Triclinic Ag2Au2SnGeO4 from first principles

This crystal was derived from AgAuPbO2 (C2/c; itself a constructed crystal) by replacing Pb by Sn, then replacing Sn by Ge, then making a 2 + 2 superlattice of Ge and Sn (001) planes (on the ordered crystal's own axes).

Method
Structure relaxed by r2SCAN in the program VASP. Also run on that structure: the hybrid HSE06 (VASP). Relaxed separately: PBEsol (VASP).

Computing times, on virtual CPUs of a shared AMD EPYC server
Method | k-points | One run
r2SCAN (VASP) | 4×4×3 | 4.2 min on 6 CPUs
PBEsol (VASP) | 4×4×3 | 3.6 min on 4 CPUs
r2SCAN+rVV10 (VASP) | 4×4×3 | 6.3 min on 6 CPUs
HSE06 (VASP) | 2×2×1 | 3.6 min on 8 CPUs
One run is the wall time to compute the 20-atom cell from scratch, at fixed geometry with those k-points, plus any analysis of its bands, orbitals and charges, which differs between methods.

Structure
data_Ag2Au2SnGeO4
_symmetry_space_group_name_H-M 'P-1'
_symmetry_Int_Tables_number 2
_cell_length_a 6.068
_cell_length_b 6.122
_cell_length_c 9.041
_cell_angle_alpha 92.97
_cell_angle_beta 92.7
_cell_angle_gamma 97.02
loop_
_atom_site_label
_atom_site_fract_x
_atom_site_fract_y
_atom_site_fract_z
O1 0.0149 0.1105 0.3765
O2 0.5102 0.4094 0.135
O3 0.3602 0.2583 0.6316
O4 0.1448 0.2432 0.8729
Ag1 0.7599 0.2452 0.2432
Ag2 0.5 0 0.5
Ag3 0 0.5 0
Au1 0.2589 0.2581 0.2506
Au2 0.5 0.5 0.5
Au3 0 0 0
Sn1 0.0041 0.2366 0.6227
Ge1 0.5385 0.7187 0.1479

Stability
At 0 K, the machine-learned potential SevenNet-l3i5 finds no imaginary vibration in a supercell of 80 atoms.

Properties
Method | Band gap (eV) | Formation energy (eV/atom) | Volume per atom (Å³) | Harmonic-mean electron mass (m_e)
r2SCAN | 1.14 | −0.624 | 16.62 | 0.586
HSE06 | 1.71 | n/a | n/a | n/a
PBEsol | 0.53 | −0.567 | 15.83 | 0.516

In r2SCAN the gap is indirect; the valence edge is mainly Au d and O p.